Relaxed point defects in GeS (R-3m)

Each is one defect in a periodic cell, named by the atoms that it adds and removes. Nearby atoms may have rearranged, and its site needn't be the most stable one. Unless it was free, the lattice is the bulk crystal's, which may come from another functional.

One S vacancy (Ge24S23, charge -2), loosely relaxed in r2SCAN+rVV10:
47
Lattice="-7.2148 2.0827 -7.5325 -1.8037 -7.2896 -7.5325 -9.0185 1.0414 7.5325" pbc="T T T"
S -10.819 -4.16 -9.788
S -7.21 -4.18 -9.802
S -14.471 -4.174 -9.749
S -9.004 -0.987 -9.689
Ge -9.037 -3.143 -8.553
Ge -5.395 -3.123 -8.575
Ge -12.648 -3.046 -8.562
Ge -7.121 -0.024 -8.587
Ge -3.554 -6.205 -8.537
Ge -12.658 -5.193 -6.594
Ge -9.04 -5.218 -6.593
Ge -5.403 -5.221 -6.561
Ge -14.5 -2.112 -6.591
Ge -10.87 -2.072 -6.646
Ge -7.237 -2.093 -6.571
Ge -8.61 1.233 -6.271
S -14.467 -4.157 -5.369
S -10.851 -4.151 -5.388
S -7.254 -4.204 -5.354
S -9.032 -1.094 -5.372
S -5.403 -1.09 -5.363
S -12.628 -1.048 -5.398
S -3.668 -4.093 -5.338
S -14.383 -0.002 -2.3
S -7.255 0.011 -2.254
S -9.082 -3.161 -2.173
S -12.586 -3.111 -2.242
S -5.496 -3.145 -2.215
S -10.893 0.051 -2.162
S -3.56 -0.014 -2.143
Ge -9.034 -5.227 -0.957
Ge -7.178 -2.107 -1.02
Ge -9.141 1.013 -1.031
Ge -5.437 1.027 -1.012
Ge -12.709 1.105 -0.913
Ge -10.834 -2.42 -0.735
Ge -3.112 -1.8 -0.601
Ge -5.411 -1.088 0.896
Ge -12.61 -1.019 0.927
Ge -9.015 -1.039 0.907
Ge -14.682 2.108 1.138
Ge -10.903 -4.403 1.217
S -7.203 -0.017 2.141
S -8.991 -3.09 2.163
S -10.802 0.018 2.153
S -3.599 0.002 2.161
S -9.028 1.032 5.269

One S vacancy (Ge24S23, charge -3, atomic moments summing to 0.6 μB), loosely relaxed in r2SCAN+rVV10:
47
Lattice="-7.2148 2.0827 -7.5325 -1.8037 -7.2896 -7.5325 -9.0185 1.0414 7.5325" pbc="T T T"
S -14.478 -4.166 -9.765
S -7.225 -4.18 -9.798
S -10.822 -4.131 -9.799
S -8.986 -0.966 -9.659
Ge -5.381 -3.11 -8.561
Ge -12.64 -3.042 -8.57
Ge -3.545 -6.206 -8.493
Ge -9.026 -3.123 -8.55
Ge -7.084 0.016 -8.52
Ge -10.866 -2.073 -6.657
Ge -12.658 -5.201 -6.62
Ge -9.054 -5.222 -6.621
Ge -5.435 -5.239 -6.567
Ge -14.495 -2.106 -6.597
Ge -7.261 -2.097 -6.582
Ge -8.587 1.257 -6.162
S -14.441 -4.16 -5.383
S -10.857 -4.158 -5.4
S -7.267 -4.194 -5.372
S -9.033 -1.124 -5.359
S -5.411 -1.101 -5.372
S -12.624 -1.041 -5.406
S -3.681 -4.108 -5.348
S -14.384 -0.026 -2.29
S -7.225 -0.004 -2.266
S -9.076 -3.188 -2.176
S -12.61 -3.121 -2.232
S -5.486 -3.147 -2.225
S -10.861 0.042 -2.182
S -3.55 -0.013 -2.129
Ge -9.016 -5.251 -0.951
Ge -7.171 -2.113 -1.03
Ge -9.132 1.017 -1.044
Ge -5.431 1.026 -1.01
Ge -12.7 1.099 -0.935
Ge -10.83 -2.434 -0.753
Ge -3.068 -1.776 -0.563
Ge -5.419 -1.066 0.891
Ge -12.644 -1.038 0.908
Ge -9.033 -1.036 0.887
Ge -14.693 2.131 1.122
Ge -10.893 -4.425 1.194
S -10.818 0.01 2.141
S -7.224 -0.007 2.133
S -8.992 -3.087 2.158
S -3.677 0.027 2.183
S -9.033 1.029 5.298

One interstitial S atom (Ge24S25, charge -2), loosely relaxed in r2SCAN+rVV10:
49
Lattice="-7.2148 2.0827 -7.5325 -1.8037 -7.2896 -7.5325 -9.0185 1.0414 7.5325" pbc="T T T"
S -8.902 -5.168 -13.005
S -14.335 -4.205 -9.843
S -10.826 -4.17 -9.768
S -7.271 -4.187 -9.805
S -9.065 -1.007 -9.723
Ge -3.566 -6.231 -8.528
Ge -12.607 -3.175 -8.494
Ge -9.018 -3.16 -8.533
Ge -5.431 -3.137 -8.547
Ge -7.177 0.027 -8.525
Ge -9.255 -5.316 -6.658
Ge -12.73 -5.241 -6.599
Ge -10.802 -2.082 -6.555
Ge -14.345 -2.017 -6.646
Ge -9.011 1.026 -6.537
Ge -5.295 -5.075 -6.291
Ge -7.166 -2.29 -6.296
S -10.979 -4.218 -5.398
S -14.403 -4.024 -5.441
S -12.598 -1.012 -5.369
S -7.787 -4.447 -5.291
S -3.078 -4.433 -5.332
S -9.023 -1.028 -5.279
S -5.32 -0.467 -5.329
S -5.431 -3.151 -4.974
S -12.657 -3.172 -2.285
S -8.998 -3.033 -2.289
S -10.885 -0.051 -2.321
S -14.493 -0.015 -2.292
S -7.212 0.015 -2.238
S -3.589 -0.033 -2.173
S -5.397 -3.107 -2.004
Ge -8.941 -5.175 -1.134
Ge -10.841 -2.108 -1.058
Ge -12.651 1.02 -1.08
Ge -9.086 0.999 -1.071
Ge -7.242 -2.034 -0.951
Ge -5.443 1.077 -0.982
Ge -3.539 -2.043 -0.893
Ge -10.648 -4.236 0.795
Ge -14.386 2.234 0.791
Ge -9.108 -1.088 0.951
Ge -5.392 -0.986 0.993
Ge -12.801 -1.07 1.216
S -8.901 -3.163 2.11
S -7.325 -0.079 2.147
S -10.839 -0.001 2.227
S -3.551 -0.021 2.273
S -8.995 1.041 5.271

One interstitial Ge atom (Ge25S24, charge +2), relaxed in r2SCAN+rVV10:
49
Lattice="-7.2148 2.0827 -7.5325 -1.8037 -7.2896 -7.5325 -9.0185 1.0414 7.5325" pbc="T T T"
S -8.947 -5.163 -12.831
S -10.838 -4.167 -9.768
S -7.287 -4.21 -9.772
S -14.398 -4.108 -9.792
S -9.077 -1.019 -9.626
Ge -5.435 -3.133 -8.608
Ge -3.527 -6.2 -8.476
Ge -12.602 -3.163 -8.505
Ge -9.044 -3.202 -8.508
Ge -7.138 0.075 -8.499
Ge -5.49 -5.26 -6.594
Ge -12.648 -5.166 -6.569
Ge -7.291 -2.158 -6.573
Ge -9.061 -5.237 -6.5
Ge -14.396 -2.074 -6.501
Ge -8.993 1.049 -6.462
Ge -10.835 -2.084 -6.443
S -3.626 -4.107 -5.471
S -5.351 -1.065 -5.447
S -14.413 -4.166 -5.305
S -10.853 -4.223 -5.28
S -7.232 -4.198 -5.312
S -8.975 -1.06 -5.27
S -12.627 -1.043 -5.226
Ge -3.605 -2.084 -3.772
S -12.636 -3.172 -2.265
S -8.967 -3.117 -2.258
S -14.474 0.016 -2.272
S -10.822 0.001 -2.313
S -7.23 -0.026 -2.242
S -5.38 -3.064 -2.095
S -3.589 -0.059 -2.07
Ge -10.813 -2.075 -1.097
Ge -12.615 1.041 -1.1
Ge -8.974 -5.178 -1.039
Ge -7.259 -2.026 -0.957
Ge -9.05 1.029 -1.039
Ge -5.5 1.048 -0.971
Ge -3.578 -2.074 -0.7
Ge -12.655 -1.048 0.691
Ge -10.733 -4.176 0.963
Ge -8.974 -1.102 0.951
Ge -14.404 2.159 0.969
Ge -5.422 -1.052 1.088
S -10.85 -0.062 2.088
S -9.003 -3.103 2.234
S -7.267 -0.009 2.251
S -3.599 0.041 2.258
S -8.997 1.071 5.304

Ge in place of one S atom (Ge25S23, charge -2), loosely relaxed in r2SCAN+rVV10:
48
Lattice="-7.2148 2.0827 -7.5325 -1.8037 -7.2896 -7.5325 -9.0185 1.0414 7.5325" pbc="T T T"
Ge -9.007 -5.21 -12.464
S -7.216 -4.159 -9.781
S -10.863 -4.135 -9.795
S -14.475 -4.145 -9.733
S -9.002 -1.025 -9.745
Ge -9.016 -3.118 -8.567
Ge -3.574 -6.239 -8.464
Ge -12.616 -3.096 -8.532
Ge -5.378 -3.11 -8.52
Ge -7.183 0.023 -8.464
Ge -12.629 -5.209 -6.619
Ge -9.033 -5.224 -6.637
Ge -5.432 -5.221 -6.571
Ge -14.444 -2.094 -6.556
Ge -10.829 -2.094 -6.607
Ge -7.24 -2.105 -6.583
Ge -8.918 1.092 -6.458
S -14.349 -4.172 -5.358
S -10.814 -4.174 -5.39
S -7.249 -4.187 -5.371
S -3.655 -4.124 -5.355
S -9.029 -1.105 -5.359
S -5.398 -1.11 -5.362
S -12.599 -1.031 -5.363
S -9.012 -3.173 -2.201
S -12.634 -3.141 -2.206
S -5.41 -3.131 -2.203
S -7.194 -0.054 -2.241
S -14.436 -0.005 -2.202
S -10.821 -0.006 -2.225
S -3.579 0.008 -2.219
Ge -7.166 -2.1 -0.99
Ge -9.064 1.02 -1.049
Ge -5.403 1.03 -1.032
Ge -9.008 -5.202 -0.926
Ge -10.8 -2.151 -0.942
Ge -3.484 -2.012 -0.912
Ge -12.668 1.085 -0.94
Ge -12.659 -1.062 0.919
Ge -9.025 -1.053 0.918
Ge -5.418 -1.047 0.928
Ge -10.835 -4.281 1.071
Ge -14.529 2.12 1.066
S -7.208 -0.001 2.143
S -8.983 -3.063 2.183
S -10.803 0.008 2.15
S -3.661 0.006 2.178
S -9.025 1.034 5.365

One Ge vacancy (Ge63S64, charge -2), relaxed in r2SCAN+rVV10:
127
Lattice="-14.4296 0 0 -7.2148 -12.4964 0 -7.2148 -4.1655 15.0649" pbc="T T T"
Ge -18.049 -10.42 0.986
Ge -14.441 -10.42 0.984
Ge -10.834 -10.42 0.986
Ge -7.227 -10.421 0.99
Ge -16.246 -7.296 0.985
Ge -12.638 -7.297 0.984
Ge -9.029 -7.294 0.988
Ge -5.424 -7.295 0.989
Ge -14.442 -4.172 0.986
Ge -10.831 -4.172 0.988
Ge -7.226 -4.172 1
Ge -3.62 -4.172 0.989
Ge -12.638 -1.048 0.991
Ge -9.03 -1.049 0.989
Ge -5.423 -1.049 0.989
Ge -1.814 -1.047 0.992
S -21.652 -12.501 2.223
S -18.044 -12.502 2.214
S -14.439 -12.5 2.216
S -10.833 -12.502 2.215
S -19.849 -9.376 2.215
S -16.243 -9.378 2.213
S -12.636 -9.377 2.213
S -9.028 -9.375 2.213
S -18.045 -6.255 2.216
S -14.438 -6.255 2.212
S -10.833 -6.255 2.215
S -7.223 -6.259 2.224
S -16.243 -3.131 2.215
S -12.633 -3.132 2.213
S -9.032 -3.126 2.224
S -5.415 -3.126 2.223
S -19.778 -11.422 5.292
S -16.206 -11.443 5.331
S -12.616 -11.443 5.328
S -9.034 -11.427 5.287
S -18.009 -8.32 5.331
S -14.413 -8.325 5.33
S -10.814 -8.32 5.328
S -16.214 -5.211 5.328
S -12.608 -5.211 5.329
S -9.003 -5.203 5.345
S -5.395 -5.198 5.347
S -14.409 -2.118 5.286
S -7.195 -2.08 5.346
S -3.543 -2.05 5.344
S -7.205 -8.37 5.353
S -10.848 -2.061 5.352
Ge -10.778 -10.419 6.547
Ge -14.409 -4.131 6.548
Ge -23.426 -13.532 6.578
Ge -19.824 -13.527 6.585
Ge -16.218 -13.521 6.576
Ge -12.591 -13.517 6.579
Ge -21.625 -10.411 6.586
Ge -18.037 -10.419 6.557
Ge -14.409 -10.411 6.558
Ge -19.813 -7.293 6.577
Ge -16.217 -7.28 6.559
Ge -12.601 -7.28 6.557
Ge -9.008 -7.298 6.581
Ge -17.997 -4.154 6.579
Ge -10.818 -4.158 6.581
Ge -7.193 -4.158 6.573
Ge -14.431 -12.485 8.52
Ge -16.234 -9.377 8.53
Ge -12.629 -9.377 8.527
Ge -18.024 -6.262 8.521
Ge -14.432 -6.255 8.528
Ge -10.842 -6.264 8.521
Ge -7.217 -6.293 8.535
Ge -9.054 -3.11 8.536
Ge -5.385 -3.113 8.535
Ge -18.129 -12.437 8.58
Ge -10.734 -12.439 8.572
Ge -19.83 -9.49 8.58
Ge -9.031 -9.487 8.571
Ge -16.136 -3.082 8.573
Ge -12.727 -3.084 8.57
S -12.651 -11.453 9.747
S -10.834 -8.319 9.746
S -19.833 -5.216 9.75
S -16.24 -5.237 9.748
S -12.618 -5.229 9.745
S -9.026 -5.215 9.746
S -21.644 -14.664 9.784
S -25.229 -14.57 9.762
S -18.063 -14.571 9.768
S -14.429 -14.575 9.75
S -16.208 -11.454 9.751
S -23.518 -11.419 9.785
S -19.761 -11.415 9.807
S -21.646 -8.365 9.767
S -18.02 -8.317 9.752
S -14.428 -8.335 9.755
S -23.438 -13.532 12.84
S -19.83 -13.532 12.842
S -21.634 -10.408 12.841
S -16.222 -13.533 12.851
S -12.617 -13.533 12.851
S -18.019 -10.404 12.855
S -14.421 -10.409 12.862
S -10.821 -10.402 12.854
S -19.831 -7.283 12.851
S -16.224 -7.285 12.863
S -12.615 -7.284 12.864
S -9.01 -7.283 12.852
S -18.028 -4.161 12.852
S -14.419 -4.17 12.854
S -10.812 -4.162 12.853
S -7.206 -4.161 12.852
Ge -27.043 -15.614 14.079
Ge -23.433 -15.611 14.073
Ge -19.831 -15.612 14.074
Ge -16.222 -15.613 14.08
Ge -25.236 -12.489 14.072
Ge -21.631 -12.489 14.064
Ge -18.026 -12.489 14.074
Ge -14.417 -12.491 14.082
Ge -23.434 -9.369 14.073
Ge -19.828 -9.368 14.074
Ge -16.224 -9.368 14.091
Ge -12.613 -9.367 14.091
Ge -21.632 -6.243 14.08
Ge -18.026 -6.241 14.082
Ge -14.418 -6.24 14.092
Ge -10.809 -6.241 14.084
